Relaxed surfaces of SnMoO4 (P213)

Miller indices refer to the conventional cell with roughly a = 7.3 Å. A slab's termination, or an adsorbate's site, needn't be the most stable one. Unless it was free, the lattice is the bulk crystal's, which may come from another functional.

A (100) slab (12 Mo, 48 O and 12 Sn atoms), relaxed in r2SCAN:
72
Lattice="7.3231 0 0 0 7.3231 0 0 0 37.2541" pbc="T T F"
O 2.651 5.178 7.643
O 1.472 0.225 8.758
Sn 1.145 2.325 8.881
O 5.887 1.537 9.032
Mo 2.367 6.026 9.086
O 3.235 2.466 9.549
O 3.912 6.358 9.972
Mo 4.887 2.37 10.163
O 1.418 4.963 10.16
O 5.558 4.007 10.412
Sn 5.929 6.116 10.452
O 0.79 1.977 11.003
O 4.91 1.43 11.69
O 1.789 6.884 12.295
Sn 2.439 4.816 12.381
Mo 1.157 1.198 12.554
O 5.376 5.896 12.624
O 0.414 4.379 13.071
O 2.377 2.125 13.396
O 7.034 1.128 13.577
Sn 4.863 1.173 13.819
Mo 6.172 4.787 13.774
O 5.195 3.331 13.962
O 2.729 5.355 14.615
O 6.359 5.617 15.315
O 1.664 0.352 15.996
Sn 1.227 2.469 16.155
Mo 2.511 6.122 16.182
O 5.937 1.486 16.426
O 3.36 2.662 16.609
O 4.077 6.349 17.004
O 1.523 5.074 17.184
Mo 4.906 2.455 17.447
Sn 6.159 6.125 17.485
O 5.705 4.022 17.702
O 1.019 2.07 18.272
O 4.681 1.592 18.982
O 2.043 6.962 19.552
Mo 1.244 1.206 19.807
Sn 2.498 4.859 19.769
O 5.185 5.911 20.071
O 0.415 4.636 20.25
O 7.021 1 20.645
O 2.275 2.175 20.828
Sn 4.889 1.193 21.099
Mo 6.172 4.862 21.072
O 5.326 3.309 21.259
O 2.698 5.368 21.939
O 6.391 5.629 22.639
O 1.533 0.331 23.292
Sn 1.202 2.489 23.435
Mo 2.51 6.198 23.48
O 3.372 2.534 23.677
O 6.038 1.536 23.858
O 4.075 6.605 24.183
O 1.715 5.088 24.63
Mo 4.819 2.463 24.7
Sn 6.1 6.168 24.873
O 5.45 4.101 24.959
O 1.248 2.232 25.564
O 4.452 1.684 26.251
Sn 2.268 4.868 26.802
O 1.897 6.977 26.842
Mo 1.225 1.292 27.091
O 5.08 6.022 27.094
O 0.251 4.627 27.282
O 6.897 1.196 27.705
O 2.225 2.125 28.222
Mo 6.029 4.959 28.168
Sn 4.806 1.336 28.373
O 5.133 3.437 28.496
O 6.313 5.807 29.611

A (302) slab (24 Mo, 96 O and 24 Sn atoms), relaxed in r2SCAN with the first 70 atoms held:
144
Lattice="7.3231 0 0 0 26.4037 0 0 0 28.8442" pbc="T T F"
O 4.65 13.35 11.559
Sn 1.188 5.461 11.705
Mo 2.456 18.639 11.71
O 5.69 16.075 11.764
O 2.673 8.663 11.988
Mo 1.205 12.521 12.031
O 1.448 17.241 11.989
Sn 2.473 25.718 12.008
O 3.309 5.38 12.186
O 0.352 25.305 12.267
O 1.633 20.055 12.394
O 5.294 23.612 12.388
O 4.014 18.363 12.515
O 6.971 11.884 12.596
O 5.109 0.023 12.793
Mo 4.867 4.743 12.751
O 6.334 8.601 12.794
Sn 6.135 17.95 12.774
O 2.029 1.189 13.018
Sn 4.85 11.803 13.077
Mo 6.118 25.028 13.072
O 0.989 3.914 13.223
O 2.214 12.8 13.43
O 5.875 20.712 13.383
O 4.65 3.194 13.59
Mo 2.456 8.484 13.741
Sn 1.188 21.71 13.736
O 5.69 5.919 13.795
O 1.448 7.085 14.021
Sn 2.473 15.562 14.039
O 2.673 24.911 14.019
Mo 1.205 2.365 14.062
O 3.309 21.629 14.217
O 0.352 15.15 14.298
O 1.633 9.9 14.425
O 5.294 13.457 14.419
O 4.014 8.207 14.546
O 6.971 1.728 14.627
Sn 6.135 7.795 14.806
O 5.109 16.272 14.824
Mo 4.867 20.992 14.782
O 6.334 24.85 14.825
O 2.029 17.438 15.049
Sn 4.85 1.648 15.108
Mo 6.118 14.873 15.103
O 0.989 20.163 15.254
O 5.875 10.557 15.414
O 2.214 2.645 15.461
O 4.65 19.443 15.621
Sn 1.188 11.554 15.767
O 5.69 22.168 15.826
Mo 2.456 24.732 15.772
Sn 2.473 5.407 16.07
O 2.673 14.756 16.05
Mo 1.205 18.614 16.093
O 1.448 23.334 16.052
O 3.309 11.473 16.248
O 0.352 4.995 16.329
O 5.294 3.302 16.451
O 1.633 26.149 16.456
O 4.014 24.456 16.577
O 6.971 17.977 16.658
Mo 4.867 10.837 16.813
Sn 6.135 24.043 16.837
O 5.109 6.117 16.855
O 6.334 14.694 16.856
Mo 6.118 4.718 17.134
O 2.029 7.283 17.08
Sn 4.85 17.896 17.139
O 0.989 10.008 17.285
O 5.925 24.871 7.404
Sn 1.231 26.081 7.939
Sn 2.493 19.75 8.024
O 2.882 2.703 8.088
O 3.332 25.794 8.153
O 5.358 17.79 8.328
O 0.404 19.425 8.251
Mo 4.882 25.116 8.73
O 5.026 20.506 8.941
O 2.125 21.619 9.013
Mo 6.142 19.112 9.056
O 1.032 24.361 9.191
O 5.865 14.636 9.361
O 4.583 23.564 9.55
O 1.382 0.936 9.692
Mo 2.474 2.393 9.701
O 5.697 26.28 9.835
Sn 2.486 9.502 10.032
O 2.659 18.804 9.959
Mo 1.208 22.781 10
Sn 1.158 15.815 10.072
O 3.238 15.535 10.2
O 5.359 7.501 10.339
O 0.379 9.194 10.26
O 1.611 3.778 10.386
O 6.963 22.105 10.459
O 3.949 2.006 10.669
Mo 4.853 14.892 10.709
O 4.968 10.23 10.847
O 6.4 18.787 10.805
Sn 4.827 21.883 10.858
Mo 6.094 8.88 11.033
O 2.061 11.391 10.98
Sn 5.916 1.547 11.159
O 0.959 14.111 11.232
O 5.904 4.385 11.41
O 2.124 23.041 11.457
O 5.785 0.316 17.387
O 2.242 18.972 17.434
O 4.62 9.246 17.612
Sn 2.254 21.81 17.685
Mo 2.433 14.477 17.811
O 5.723 11.966 17.865
Sn 1.165 1.474 17.986
O 2.739 4.571 18.039
O 1.307 13.127 17.997
Mo 1.191 8.465 18.135
O 0.287 21.351 18.175
O 3.301 1.252 18.385
O 1.697 15.856 18.505
O 5.272 19.579 18.458
O 6.9 7.823 18.644
O 4.04 14.163 18.584
Mo 4.87 0.577 18.844
Sn 4.82 7.542 18.773
Sn 6.148 13.855 18.813
O 6.321 4.553 18.885
O 2.035 23.481 19.009
Mo 6.136 20.964 19.144
O 5.043 22.422 19.152
O 0.921 26.197 19.294
O 2.204 8.722 19.484
O 4.693 25.4 19.653
O 5.787 1.738 19.832
Mo 2.48 4.245 19.788
O 1.365 2.851 19.903
Mo 1.22 24.645 20.114
O 1.697 5.567 20.516
O 4.066 3.932 20.593
O 6.993 23.967 20.691
Sn 6.155 3.607 20.82
O 6.543 20.654 20.756
Sn 4.893 23.68 20.905
O 2.263 24.89 21.44

A (311) slab (20 Mo, 80 O and 20 Sn atoms), relaxed in r2SCAN with the first 55 atoms held:
120
Lattice="10.3564 0 0 5.1782 17.1741 0 0 0 27.9779" pbc="T T F"
O 3.039 0.619 11.504
O 7.032 4.122 11.706
Mo 4.293 1.828 11.844
Sn 6.087 7.532 11.801
Mo 8.652 10.415 11.844
Sn 6.858 16.119 11.801
O 10.356 1.235 11.856
O 8.673 14.962 12.126
O 11.997 8.298 12.37
Mo 10.356 14.585 12.543
Sn 7.767 0.315 12.576
O 9.171 8.985 12.758
O 11.305 16.071 12.753
O 4.728 6.238 12.903
O 8.223 11.744 12.94
O 2.047 5.301 13.14
O 5.72 13.888 13.14
O 9.451 3.836 13.323
Mo 7.767 4.397 13.298
Sn 10.356 7.258 13.351
O 5.914 8.849 13.526
O 14.131 15.934 13.53
O 4.723 1.827 13.567
O 7.767 6.118 13.602
O 13.395 13.109 13.712
O 7.032 16.612 13.914
Sn 0.909 2.849 14.009
Sn 12.037 11.436 14.009
Mo 3.474 5.731 14.052
O 10.356 13.725 14.064
Mo 14.65 14.318 14.052
O 3.495 10.278 14.334
O 6.819 3.614 14.578
Mo 5.178 9.901 14.751
Sn 7.767 12.806 14.784
O 3.993 4.301 14.966
O 6.127 11.387 14.961
O 9.906 1.554 15.111
O 3.045 7.061 15.148
O 7.226 0.617 15.348
O 10.898 9.204 15.348
O 9.451 16.326 15.531
Mo 7.767 16.888 15.506
Sn 5.178 2.575 15.559
O 11.092 4.165 15.733
O 8.953 11.25 15.738
O 2.589 1.434 15.81
O 4.723 14.317 15.775
O 8.217 8.426 15.92
O 12.21 11.928 16.122
Sn 6.858 6.752 16.217
Sn 11.265 15.339 16.217
Mo 8.652 1.047 16.26
O 5.178 9.041 16.272
Mo 9.472 9.634 16.26
O 7.093 13.334 7.473
Sn 6.372 16.607 7.702
O 4.73 15.577 8.484
O 10.962 5.869 8.787
O 12.437 14.579 8.865
O 9.475 13.25 9
Mo 7.789 13.761 8.958
O 0.767 0.976 9.128
O 7.616 15.58 9.075
O 8.966 7.905 9.253
O 8.184 5.164 9.407
O 12.312 8.757 9.581
Sn 6.823 3.476 9.676
Mo 9.497 6.348 9.66
Sn 11.31 12.186 9.651
Mo 13.852 15.07 9.687
O 8.629 2.33 9.907
Mo 10.33 2.037 10.319
O 6.867 13.027 10.323
O 11.193 3.576 10.527
Sn 1.943 5.38 10.591
O 14.444 13.669 10.63
O 9.914 10.946 10.718
O 13.472 16.427 10.771
O 5.776 1.543 10.923
O 7.195 9.992 11.008
Mo 12.989 9.111 11.103
O 4.336 8.505 11.152
O 12.946 10.868 11.332
O 11.127 13.525 11.348
O 3.707 3.399 11.384
O 10.231 6.271 11.371
Sn 5.357 12.174 11.492
O 8.616 5.656 16.679
O 6.799 16.178 16.765
Mo 10.369 5.258 16.96
Sn 2.667 8.139 16.961
O 11.32 6.743 17.085
O 9.934 13.997 17.199
O 14.349 16.805 17.155
O 8.213 2.418 17.343
O 7.118 13.325 17.377
Mo 12.939 12.259 17.722
O 5.964 4.592 17.833
O 4.122 11.533 17.791
Sn 5.089 14.864 17.818
Sn 1.832 2.016 17.909
O 3.141 3.67 17.853
O 3.815 6.543 17.896
O 13.206 14.007 17.9
O 9.893 9.646 17.984
O 11.044 16.609 17.953
Mo 8.583 13.618 18.326
O 10.468 4.439 18.458
Mo 4.28 4.92 18.462
O 3.409 0.913 18.654
Sn 7.486 3.512 19.007
O 11.887 11.594 19.041
Mo 5.099 0.499 19.153
O 6.029 2.046 19.231
O 8.996 12.157 19.326
O 8.27 14.957 19.329
Sn 10.259 10.639 19.887
O 4.344 4.889 20.15
O 10.313 16.959 20.678
